Relaxed structures from a DFT study of interstitial H in amorphous In-Ga-Zn oxide (In:Ga:Zn = 1:1:2)

They can include metastable forms and reference structures, such as a clean host or a free molecule. Learned potentials proposed many of the starting structures, and made any amorphous part.

A periodic cell (Ga18HIn18O90Zn36, charge +1), relaxed in r2SCAN:
163
Lattice="12.8108 0 0 0 12.8108 0 0 0 12.8108" pbc="T T T"
Ga 1.487 0.218 0.005
O 10.636 0.174 0.014
Zn 0.251 4.272 0.297
O 6.805 5.186 0.274
O 11.957 5.883 0.328
Ga 3.209 3.271 0.501
O 2.455 1.634 0.619
Zn 7.305 7.098 0.551
O 3.879 9.108 0.555
O 8.721 10.322 0.629
O 2.053 4.686 0.705
Zn 1.95 8.565 0.731
Ga 9.113 12.12 0.708
In 4.378 11.3 0.793
O 5.072 0.495 0.903
O 12.08 2.653 1.012
Ga 6.802 0.86 1.064
O 4.449 5.974 1.366
Ga 11.439 9.857 1.375
O 0.566 12.586 1.546
O 7.162 2.632 1.639
Ga 10.508 3.502 1.559
O 10.812 8.21 1.916
In 11.556 0.662 2.01
In 5.904 4.461 2.021
Ga 2.72 5.85 1.992
O 4.287 3.146 2.051
Zn 5.003 8.561 2.088
O 0.446 9.597 2.062
O 8.025 12.741 2.136
Zn 3.637 1.084 2.176
Zn 11.547 6.398 2.163
O 1.846 7.427 2.238
O 6.968 7.987 2.171
Zn 7.575 9.945 2.178
O 10.748 11.403 2.209
O 9.97 2.006 2.445
O 5.718 10.513 2.379
O 3.358 11.91 2.54
O 10.351 4.944 2.623
In 1.448 11.234 2.828
In 8.184 1.758 3.398
O 2.446 4.921 3.548
O 7.089 5.258 3.49
Ga 0.627 8.263 3.535
Zn 9.967 8.368 3.62
Zn 5.078 11.666 3.741
Zn 3.558 3.444 3.854
O 12.707 6.47 3.874
O 4.785 7.896 3.878
O 8.677 9.803 3.852
Zn 9.815 11.421 3.875
O 2.992 1.594 4.039
Zn 9.089 4.982 4.048
O 12.045 0.613 4.08
In 6.795 7.247 4.221
O 6.157 0.701 4.261
O 2.003 9.263 4.455
O 11.908 8.773 4.584
H 2.586 12.436 4.58
O 9.026 0.287 4.727
In 0.988 1.532 4.705
O 0.261 3.533 4.742
Ga 1.064 5.231 4.69
O 9.509 6.797 4.659
O 1.651 12.163 4.729
O 8.352 3.294 4.944
Ga 3.444 8.175 5.039
Zn 6.652 4.183 5.212
Zn 4.597 1.346 5.33
O 4.83 3.552 5.292
Zn 10.769 0.79 5.441
O 4.182 11.727 5.435
Ga 7.373 0.112 5.577
O 2.815 6.569 5.628
In 11.346 6.631 5.738
O 10.245 10.822 5.733
O 7.236 8.505 5.807
Ga 8.481 9.903 5.835
Zn 4.329 5.376 6.041
O 6.201 5.936 6.006
O 7.161 11.196 5.998
Ga 11.648 9.728 6.144
In 2.371 10.736 6.19
O 0.439 5.587 6.463
Zn 5.391 10.58 6.493
O 3.876 9.235 6.587
O 0.796 1.615 6.746
In 12.251 3.491 6.692
O 10.637 4.938 6.772
O 7.249 1.295 6.941
O 10.574 1.971 6.898
Zn 8.699 2.641 6.863
O 0.356 10.434 6.906
O 11.105 8.214 7.145
O 4.088 1.341 7.177
Zn 6.901 7.283 7.237
Zn 1.939 6.371 7.4
O 8.818 9.761 7.743
Zn 2.233 0.936 7.799
O 3.497 4.984 7.806
Zn 3.785 3.127 7.994
Zn 9.45 5.323 8.206
O 2.32 11.749 8.2
O 5.594 11.267 8.316
In 5.811 0.744 8.388
O 8.307 3.763 8.433
O 8.515 7.002 8.48
Ga 9.822 8.395 8.475
Zn 3.997 8.661 8.502
Ga 0.491 11.3 8.535
Zn 11.335 1.413 8.613
O 12.482 3.145 8.736
O 5.601 7.58 8.672
O 2.326 7.704 8.671
In 7.677 10.879 9.022
O 12.05 12.521 8.989
O 5.417 2.758 9.099
Zn 4.534 5.947 9.107
O 2.58 2.131 9.38
Zn 3.964 11.487 9.45
O 7.404 0.017 9.623
Ga 6.857 3.724 9.616
In 12.355 4.834 9.879
O 10.286 5.115 10.124
O 10.541 8.482 10.145
O 0.357 10.405 10.148
Zn 0.915 2.165 10.209
O 6.204 5.37 10.155
O 0.192 6.692 10.183
In 7.186 7.312 10.209
O 4.673 0.285 10.282
O 3.771 9.665 10.259
O 10.423 1.682 10.372
Zn 9.498 3.35 10.357
Ga 1.955 7.182 10.409
O 7.582 9.338 10.375
Zn 4.143 2.122 10.622
O 9.599 11.414 10.587
O 3.433 6.192 10.743
Zn 8.91 0.519 10.755
Zn 12.34 8.628 10.862
O 7.721 2.854 10.979
In 11.619 11.815 11.044
Zn 2.029 10.258 11.146
Zn 6.232 12.416 11.261
O 0.054 3.472 11.354
O 0.298 0.612 11.456
In 9.315 9.505 11.598
O 1.431 8.445 11.712
Ga 4.91 9.173 11.703
O 4.361 3.51 11.928
O 5.832 7.599 11.887
Zn 11.576 1.935 12.007
O 8.679 7.295 11.988
In 4.92 5.595 12.051
In 10.202 5.931 12.101
O 5.69 10.774 12.071
O 11.467 9.948 12.337
O 7.754 0.262 12.38
O 2.526 11.556 12.45
Zn 7.802 3.538 12.745
O 9.711 3.946 12.726

A periodic cell (Ga18HIn18O90Zn36, charge +1), relaxed in HSE06:
163
Lattice="12.8108 0 0 0 12.8108 0 0 0 12.8108" pbc="T T T"
Ga 1.49 0.219 0.008
O 10.645 0.172 0.027
Zn 0.227 4.277 0.288
O 6.783 5.188 0.282
O 11.918 5.879 0.309
Ga 3.201 3.282 0.512
Zn 7.287 7.103 0.543
O 2.473 1.632 0.594
O 3.877 9.125 0.553
O 8.726 10.333 0.613
Zn 1.961 8.551 0.725
Ga 9.119 12.125 0.703
O 2.021 4.663 0.752
In 4.374 11.317 0.778
O 5.084 0.491 0.92
O 12.063 2.651 1.008
Ga 6.811 0.856 1.073
O 4.425 5.935 1.366
Ga 11.45 9.859 1.381
Ga 10.489 3.484 1.543
O 0.571 12.607 1.552
O 7.157 2.626 1.652
O 10.819 8.227 1.936
In 11.554 0.66 2.011
In 5.894 4.455 2.018
Ga 2.706 5.84 2.012
O 4.28 3.151 2.057
Zn 11.512 6.4 2.147
Zn 5.015 8.626 2.099
O 0.455 9.604 2.086
O 8.04 12.748 2.133
Zn 3.624 1.088 2.169
O 1.857 7.428 2.238
O 6.958 7.99 2.168
Zn 7.588 9.941 2.175
O 10.766 11.403 2.213
O 5.73 10.547 2.355
O 9.971 1.998 2.451
O 3.349 11.909 2.519
O 10.308 4.939 2.571
In 1.446 11.247 2.813
In 8.191 1.75 3.4
O 7.073 5.266 3.475
Ga 0.643 8.256 3.542
O 2.431 4.931 3.584
Zn 9.985 8.356 3.648
Zn 5.08 11.697 3.721
O 12.693 6.462 3.824
O 8.692 9.797 3.837
Zn 3.546 3.445 3.856
O 4.802 7.974 3.89
Zn 9.822 11.411 3.874
O 2.967 1.6 4.035
Zn 9.085 4.986 4.024
O 12.042 0.61 4.075
In 6.757 7.242 4.209
O 6.166 0.703 4.272
O 2.006 9.255 4.474
Ga 0.959 5.158 4.608
O 11.941 8.733 4.629
H 2.58 12.412 4.587
O 9.025 0.281 4.727
In 0.976 1.518 4.703
O 0.166 3.485 4.713
O 9.593 6.758 4.663
O 1.639 12.153 4.712
O 8.352 3.286 4.934
Ga 3.467 8.209 5.062
Zn 6.654 4.184 5.192
Zn 4.587 1.355 5.33
O 4.836 3.544 5.273
Zn 10.759 0.822 5.423
O 4.139 11.753 5.402
Ga 7.377 0.094 5.575
O 2.923 6.61 5.665
O 10.239 10.786 5.727
In 11.374 6.638 5.773
O 7.324 8.438 5.782
Ga 8.476 9.893 5.821
O 7.133 11.169 5.94
O 6.223 5.93 5.993
Zn 4.356 5.361 6.055
Ga 11.647 9.716 6.16
In 2.342 10.738 6.18
O 0.473 5.574 6.39
Zn 5.348 10.656 6.488
O 3.865 9.29 6.604
O 0.84 1.659 6.73
In 12.26 3.489 6.703
O 10.584 1.983 6.896
Zn 8.693 2.632 6.869
O 10.71 4.971 6.86
O 0.345 10.446 6.914
O 7.277 1.251 6.958
O 4.12 1.336 7.189
Zn 6.915 7.268 7.233
O 11.099 8.22 7.17
Zn 1.975 6.346 7.355
O 8.797 9.772 7.742
Zn 2.257 0.938 7.793
O 3.519 4.968 7.815
Zn 3.792 3.116 8.02
Zn 9.449 5.325 8.236
O 2.313 11.754 8.19
O 5.598 11.296 8.308
In 5.836 0.761 8.408
O 8.286 3.778 8.418
O 8.513 7.011 8.503
Ga 9.805 8.412 8.483
Zn 3.985 8.658 8.496
Ga 0.493 11.308 8.54
Zn 11.325 1.417 8.619
O 12.496 3.149 8.739
O 5.603 7.587 8.663
O 2.338 7.663 8.669
In 7.636 10.857 9.007
O 12.07 12.537 9.001
O 5.431 2.759 9.11
Zn 4.521 5.962 9.121
O 2.588 2.12 9.389
Zn 3.969 11.506 9.445
Ga 6.855 3.75 9.612
O 7.419 12.793 9.626
In 12.331 4.823 9.889
O 10.279 5.101 10.148
O 10.535 8.499 10.146
O 0.359 10.409 10.146
Zn 0.917 2.168 10.205
O 6.201 5.387 10.161
O 0.193 6.666 10.174
In 7.171 7.328 10.208
O 4.696 0.294 10.282
O 3.771 9.68 10.251
O 10.415 1.683 10.373
Zn 9.482 3.341 10.407
Ga 1.947 7.162 10.401
O 7.6 9.342 10.373
Zn 4.152 2.127 10.631
O 9.643 11.41 10.61
Zn 8.932 0.479 10.752
O 3.428 6.192 10.763
Zn 12.339 8.623 10.857
O 7.694 2.877 10.978
Zn 2.027 10.245 11.148
In 11.643 11.803 11.052
O 0.051 3.469 11.348
Zn 6.248 12.419 11.267
O 0.301 0.602 11.461
In 9.326 9.514 11.595
O 1.435 8.43 11.703
Ga 4.893 9.18 11.703
O 4.342 3.526 11.938
O 5.816 7.609 11.877
Zn 11.586 1.916 12.005
O 8.671 7.292 11.987
In 4.915 5.599 12.055
In 10.165 5.913 12.108
O 5.671 10.779 12.061
O 11.484 9.947 12.347
O 7.761 0.273 12.386
O 2.52 11.558 12.446
O 9.687 3.93 12.714
Zn 7.774 3.536 12.75

A periodic cell (Ga18HIn18O90Zn36, charge +1), relaxed in r2SCAN:
163
Lattice="12.8108 0 0 0 12.8108 0 0 0 12.8108" pbc="T T T"
Zn 0.232 4.29 0.277
O 6.802 5.199 0.282
O 11.931 5.898 0.317
Ga 3.199 3.272 0.489
O 2.423 1.646 0.623
O 2.045 4.696 0.632
Zn 7.28 7.115 0.566
O 3.847 9.119 0.578
O 8.694 10.335 0.638
Ga 9.116 12.128 0.724
Zn 1.904 8.661 0.763
In 4.349 11.314 0.804
O 5.039 0.503 0.915
Ga 6.772 0.866 1.016
O 12.041 2.684 0.983
O 4.434 5.993 1.343
Ga 11.468 9.893 1.39
O 0.524 12.554 1.498
O 7.131 2.629 1.611
Ga 10.475 3.534 1.557
Ga 2.686 5.874 1.921
O 10.824 8.236 1.919
In 11.561 0.717 1.98
O 4.254 3.153 2.046
In 5.868 4.457 2.017
Zn 4.977 8.596 2.134
O 0.46 9.654 2.071
O 7.977 12.738 2.11
Zn 3.603 1.09 2.193
Zn 11.565 6.411 2.152
O 1.735 7.404 2.167
O 6.961 8.025 2.186
Zn 7.533 10.003 2.189
O 10.719 11.437 2.198
O 9.906 2.01 2.378
O 5.676 10.53 2.417
O 3.317 11.923 2.535
O 10.382 4.954 2.67
In 1.387 11.333 2.951
In 8.147 1.726 3.383
O 2.428 4.968 3.475
O 7.075 5.272 3.462
Ga 0.599 8.259 3.512
Zn 9.939 8.396 3.597
Zn 4.976 11.753 3.733
Zn 3.434 3.447 3.823
O 12.7 6.438 3.905
O 4.773 7.875 3.913
O 8.645 9.841 3.902
Zn 9.868 11.429 3.903
O 12.016 0.789 4.027
Zn 9.066 4.996 4.04
O 3.03 1.579 4.066
In 6.813 7.258 4.221
O 6.15 0.671 4.31
O 11.86 8.753 4.549
O 1.978 9.159 4.457
O 9.002 0.274 4.736
Ga 1.143 5.258 4.749
O 9.354 6.864 4.663
In 1.069 1.333 4.823
O 1.333 12.015 4.85
O 8.334 3.288 4.909
O 0.527 3.479 4.856
Ga 3.379 8.081 5.046
O 4.825 3.596 5.202
Zn 6.65 4.202 5.169
Zn 4.636 1.497 5.326
Zn 10.753 0.872 5.386
O 4.342 11.475 5.502
Ga 7.36 0.091 5.635
O 2.751 6.453 5.621
In 11.319 6.603 5.662
O 10.31 10.81 5.737
O 7.038 8.671 5.832
Ga 8.539 9.943 5.858
O 6.218 5.963 5.994
Zn 4.338 5.345 6.058
Ga 11.698 9.678 6.145
Zn 5.599 10.079 6.141
In 2.386 10.755 6.098
O 7.287 11.239 6.325
O 0.386 5.596 6.511
O 10.57 4.891 6.633
O 3.827 9.115 6.583
In 12.271 3.482 6.654
O 0.683 1.507 6.844
Zn 8.699 2.66 6.828
O 7.219 1.359 6.931
O 10.562 1.991 6.888
O 0.401 10.257 6.98
O 11.164 8.118 7.124
O 4.056 1.4 7.157
Zn 6.894 7.295 7.238
H 4.696 11.728 7.168
Zn 1.897 6.364 7.434
O 8.963 9.634 7.703
Zn 2.216 0.939 7.814
O 3.514 4.997 7.825
O 5.154 11.53 8.023
Zn 3.749 3.143 8.06
Zn 9.446 5.3 8.116
O 2.25 11.776 8.203
In 5.809 0.797 8.389
O 8.306 3.76 8.428
O 8.509 6.971 8.448
Ga 9.916 8.257 8.476
Zn 3.96 8.697 8.502
Ga 0.453 11.267 8.51
Zn 11.402 1.39 8.558
O 12.482 3.169 8.712
O 5.599 7.623 8.673
O 2.337 7.667 8.71
In 8.191 10.944 9.022
O 11.962 12.448 8.959
O 5.416 2.777 9.125
Zn 4.527 5.996 9.118
O 2.599 2.114 9.422
Zn 3.805 11.588 9.489
Ga 6.858 3.753 9.622
O 7.387 12.726 9.557
In 12.354 4.854 9.845
O 10.281 5.141 10.071
Zn 0.922 2.2 10.218
O 6.221 5.402 10.152
O 0.188 6.696 10.224
In 7.179 7.378 10.194
O 10.553 8.441 10.168
O 3.782 9.715 10.246
O 0.337 10.418 10.165
O 4.723 0.281 10.304
O 10.413 1.686 10.322
Zn 9.509 3.365 10.259
O 7.654 9.399 10.305
Ga 1.952 7.174 10.45
O 9.611 11.428 10.578
Zn 4.176 2.099 10.671
Zn 8.844 0.627 10.768
O 3.44 6.197 10.765
Zn 12.351 8.642 10.882
O 7.746 2.84 10.957
In 11.63 11.839 11.047
Zn 2.016 10.267 11.134
Zn 6.262 12.277 11.21
O 0.02 3.492 11.332
O 0.287 0.637 11.437
In 9.32 9.476 11.644
O 1.433 8.466 11.722
Ga 4.861 9.173 11.724
O 4.387 3.509 11.942
O 5.832 7.627 11.875
Zn 11.546 1.962 11.975
O 8.661 7.319 11.994
In 4.934 5.603 12.051
In 10.195 5.951 12.056
O 5.701 10.73 12.132
O 7.732 0.237 12.346
O 11.439 9.966 12.344
O 2.554 11.605 12.376
Zn 7.795 3.55 12.731
O 9.688 3.997 12.728
Ga 1.477 0.222 12.805
O 10.615 0.185 12.792

A periodic cell (Ga18HIn18O90Zn36, charge +1), relaxed in HSE06:
163
Lattice="12.8108 0 0 0 12.8108 0 0 0 12.8108" pbc="T T T"
Zn 0.22 4.28 0.278
O 6.786 5.198 0.291
O 11.902 5.878 0.316
Ga 3.199 3.279 0.487
O 2.443 1.642 0.592
Zn 7.265 7.119 0.561
O 3.841 9.131 0.573
O 8.698 10.336 0.63
O 2.029 4.678 0.652
Ga 9.122 12.124 0.724
Zn 1.901 8.658 0.76
In 4.344 11.324 0.794
O 5.052 0.494 0.927
Ga 6.78 0.858 1.031
O 12.03 2.672 0.986
O 4.413 5.963 1.337
Ga 11.481 9.894 1.395
O 0.53 12.579 1.506
O 7.125 2.623 1.626
Ga 10.472 3.519 1.56
Ga 2.669 5.868 1.925
O 10.846 8.243 1.931
In 11.559 0.713 1.985
O 4.254 3.158 2.04
In 5.86 4.457 2.014
Zn 4.974 8.644 2.143
O 0.476 9.671 2.073
O 7.994 12.745 2.111
Zn 3.593 1.094 2.181
Zn 11.555 6.407 2.156
O 1.718 7.398 2.16
O 6.942 8.023 2.189
Zn 7.541 9.992 2.192
O 10.73 11.435 2.2
O 9.911 2.002 2.389
O 5.681 10.55 2.404
O 3.311 11.922 2.518
O 10.372 4.943 2.654
In 1.385 11.351 2.942
In 8.155 1.731 3.383
O 2.411 4.971 3.483
O 7.059 5.29 3.451
Ga 0.6 8.268 3.514
Zn 9.973 8.392 3.623
Zn 4.966 11.765 3.725
Zn 3.423 3.45 3.809
O 12.692 6.452 3.918
O 4.75 7.905 3.912
O 8.66 9.827 3.892
Zn 9.858 11.426 3.9
O 12.019 0.794 4.023
Zn 9.06 5.014 4.025
O 3.009 1.587 4.057
In 6.752 7.26 4.212
O 6.15 0.689 4.309
O 11.877 8.777 4.546
O 1.973 9.155 4.467
O 9 0.283 4.731
Ga 1.112 5.246 4.736
O 9.43 6.842 4.679
In 1.059 1.337 4.82
O 1.337 12.02 4.834
O 8.326 3.294 4.902
O 0.491 3.477 4.856
Ga 3.368 8.087 5.059
O 4.823 3.603 5.178
Zn 6.646 4.213 5.152
Zn 4.625 1.517 5.317
Zn 10.747 0.887 5.374
O 4.317 11.47 5.487
Ga 7.356 0.096 5.62
O 2.773 6.455 5.621
In 11.334 6.593 5.695
O 10.296 10.796 5.737
O 7.042 8.653 5.81
Ga 8.525 9.942 5.843
O 6.217 5.971 5.981
Zn 4.341 5.337 6.058
Ga 11.697 9.685 6.139
Zn 5.586 10.082 6.127
In 2.376 10.76 6.082
O 7.256 11.227 6.237
O 0.402 5.593 6.502
O 3.817 9.128 6.586
In 12.283 3.481 6.672
O 10.612 4.901 6.698
O 0.717 1.532 6.833
Zn 8.702 2.658 6.83
O 7.243 1.333 6.943
O 10.572 1.996 6.885
O 0.393 10.278 6.974
O 11.152 8.134 7.119
H 4.7 11.744 7.146
O 4.079 1.406 7.157
Zn 6.898 7.296 7.233
Zn 1.923 6.345 7.424
O 8.929 9.648 7.702
Zn 2.24 0.938 7.806
O 3.54 4.991 7.829
O 5.163 11.551 7.994
Zn 3.76 3.138 8.081
Zn 9.447 5.303 8.147
O 2.25 11.777 8.194
In 5.827 0.796 8.39
O 8.298 3.765 8.433
O 8.51 6.982 8.458
Ga 9.903 8.277 8.466
Zn 3.959 8.696 8.502
Ga 0.458 11.273 8.508
Zn 11.386 1.389 8.564
O 12.488 3.171 8.722
O 2.359 7.637 8.719
O 5.607 7.627 8.675
O 11.974 12.454 8.969
O 5.432 2.769 9.127
Zn 4.522 6.006 9.134
In 8.22 10.927 9.067
O 2.604 2.111 9.426
Zn 3.824 11.591 9.464
Ga 6.854 3.763 9.626
O 7.4 12.701 9.556
In 12.336 4.838 9.869
O 10.279 5.128 10.103
O 10.555 8.472 10.148
Zn 0.922 2.195 10.213
O 6.225 5.412 10.158
O 0.199 6.669 10.207
In 7.174 7.384 10.196
O 3.785 9.725 10.243
O 0.341 10.422 10.16
O 4.74 0.281 10.29
O 10.404 1.685 10.326
Zn 9.488 3.354 10.265
O 7.683 9.384 10.328
Ga 1.952 7.157 10.451
O 9.632 11.421 10.592
Zn 4.184 2.097 10.668
Zn 8.857 0.601 10.779
O 3.44 6.192 10.784
Zn 12.357 8.636 10.857
O 7.729 2.856 10.963
In 11.644 11.827 11.048
Zn 2.019 10.256 11.134
Zn 6.266 12.285 11.217
O 0.02 3.48 11.335
O 0.286 0.623 11.44
O 1.434 8.454 11.713
Ga 4.853 9.178 11.726
In 9.344 9.46 11.659
O 4.379 3.517 11.941
O 5.825 7.631 11.867
Zn 11.553 1.942 11.977
O 8.671 7.309 12.004
In 4.932 5.602 12.055
In 10.166 5.915 12.083
O 5.684 10.736 12.125
O 11.445 9.966 12.35
O 7.733 0.241 12.356
O 2.545 11.601 12.38
Zn 7.777 3.544 12.741
O 9.669 3.978 12.744
Ga 1.477 0.221 12.806
O 10.618 0.173 12.796

A periodic cell (Ga18HIn18O90Zn36, charge -1), relaxed in r2SCAN:
163
Lattice="12.8108 0 0 0 12.8108 0 0 0 12.8108" pbc="T T T"
Ga 1.533 0.208 0.015
O 10.675 0.206 0.176
Zn 0.257 4.348 0.177
O 6.795 5.225 0.253
Ga 9.014 12.176 0.308
O 11.957 5.949 0.356
Ga 3.261 3.232 0.536
O 3.838 9.114 0.515
Zn 7.297 7.122 0.563
O 8.752 10.37 0.643
O 2.435 1.64 0.694
O 2.067 4.636 0.717
Zn 1.904 8.537 0.743
In 4.361 11.312 0.719
O 5.016 0.51 0.881
Ga 6.744 0.902 0.902
O 12.081 2.72 1.049
O 4.465 5.977 1.37
Ga 11.469 9.806 1.44
O 7.13 2.661 1.519
O 0.636 12.492 1.529
Ga 10.496 3.48 1.62
O 8.038 0.005 1.889
In 11.593 0.544 2.017
In 5.932 4.491 2.028
Ga 2.752 5.778 2.019
O 10.764 8.2 2.029
Zn 5.021 8.61 2.023
O 0.501 9.501 2.043
O 4.324 3.168 2.111
Zn 3.599 1.021 2.21
Zn 11.509 6.401 2.186
O 1.911 7.364 2.242
O 6.982 8.023 2.175
Zn 7.68 9.984 2.208
O 5.79 10.517 2.247
O 11.015 11.274 2.443
O 3.358 11.829 2.494
O 10.24 4.994 2.56
O 10.025 2.069 2.706
In 1.431 11.189 2.962
In 8.04 1.685 3.276
O 7.054 5.34 3.508
Ga 0.67 8.186 3.522
O 2.531 4.855 3.601
Zn 5.081 11.593 3.608
O 12.722 6.389 3.786
Zn 10.046 8.329 3.799
O 4.779 8.066 3.855
O 8.727 9.79 3.907
O 11.993 0.679 4.021
O 3.031 1.553 4.036
Zn 3.678 3.367 3.981
Zn 9.027 4.984 4.021
Zn 10.014 11.476 4.027
O 6.157 0.58 4.188
In 6.723 7.324 4.218
O 1.975 9.299 4.387
Ga 0.953 5.011 4.476
O 9.016 0.3 4.649
O 0.143 3.373 4.596
In 1.013 1.323 4.708
Zn 10.562 1.701 4.732
O 11.999 8.619 4.718
O 8.305 3.253 4.785
O 9.664 6.681 4.849
O 1.348 12.048 4.805
Ga 3.418 8.31 5.012
Zn 4.414 0.83 5.263
Zn 6.745 4.19 5.369
O 4.276 11.639 5.35
Ga 7.404 0.12 5.542
O 4.849 3.703 5.472
O 2.9 6.701 5.609
O 7.068 8.659 5.82
Ga 8.511 9.92 5.849
O 10.285 10.698 5.797
In 11.492 6.602 5.919
Zn 4.404 5.603 5.974
O 6.294 6.03 5.988
Ga 11.731 9.691 6.22
In 2.351 10.908 6.163
O 7.254 11.26 6.216
O 0.57 5.447 6.296
Zn 5.454 10.436 6.379
O 10.63 2.344 6.498
O 3.781 9.319 6.589
O 1.073 1.815 6.693
In 12.438 3.413 6.703
O 7.126 1.354 6.838
O 0.402 10.37 7.029
O 4.112 1.276 7.104
Zn 8.761 2.412 7.104
Zn 2.017 6.287 7.303
Zn 6.917 7.354 7.257
O 11.18 8.213 7.259
Zn 4.229 3.208 7.406
O 11.104 5.208 7.521
O 3.593 4.998 7.734
O 8.803 9.679 7.747
Zn 2.297 1.091 7.939
O 7.976 3.992 7.995
O 5.403 11.171 8.236
O 2.267 11.857 8.218
In 5.79 0.72 8.331
Zn 9.348 5.275 8.262
H 9.325 1.253 8.406
Zn 11.005 1.381 8.535
O 8.487 7.021 8.501
Ga 9.838 8.365 8.51
Zn 3.908 8.682 8.465
Ga 0.446 11.381 8.567
O 12.323 2.946 8.744
O 2.308 7.587 8.652
O 5.573 7.652 8.673
In 7.378 10.682 8.806
O 5.413 2.788 8.983
O 11.97 12.577 9.008
Zn 4.492 5.982 9.101
Zn 3.853 11.535 9.449
O 2.466 2.105 9.546
Ga 6.859 3.802 9.456
O 7.362 12.629 9.475
In 12.108 4.869 9.568
O 6.171 5.396 10.135
O 4.683 0.331 10.188
Zn 0.741 2.232 10.196
O 10.098 5.104 10.215
O 0.107 6.624 10.201
In 7.165 7.321 10.223
O 10.538 8.528 10.177
O 3.709 9.666 10.225
O 0.313 10.474 10.193
Zn 8.863 0.55 10.407
Ga 1.868 7.092 10.386
O 7.615 9.347 10.351
Zn 4.11 2.243 10.486
O 10.456 1.626 10.587
O 7.743 2.951 10.81
Zn 9.652 3.311 10.751
O 3.405 6.192 10.755
Zn 12.327 8.637 10.921
O 9.586 11.563 11.036
Zn 1.989 10.229 11.147
In 11.644 11.89 11.123
Zn 6.201 12.361 11.131
O 12.67 3.626 11.257
O 0.296 0.639 11.525
In 9.318 9.498 11.633
O 1.411 8.405 11.693
Ga 4.84 9.159 11.661
O 5.806 7.614 11.883
O 4.413 3.491 11.957
In 4.897 5.595 12.047
O 8.676 7.32 12.015
O 5.665 10.754 11.995
Zn 11.633 1.948 12.113
O 7.651 0.396 12.162
In 10.205 5.944 12.154
O 2.598 11.619 12.298
O 11.482 9.896 12.398
Zn 7.698 3.568 12.622
O 9.643 3.933 12.785
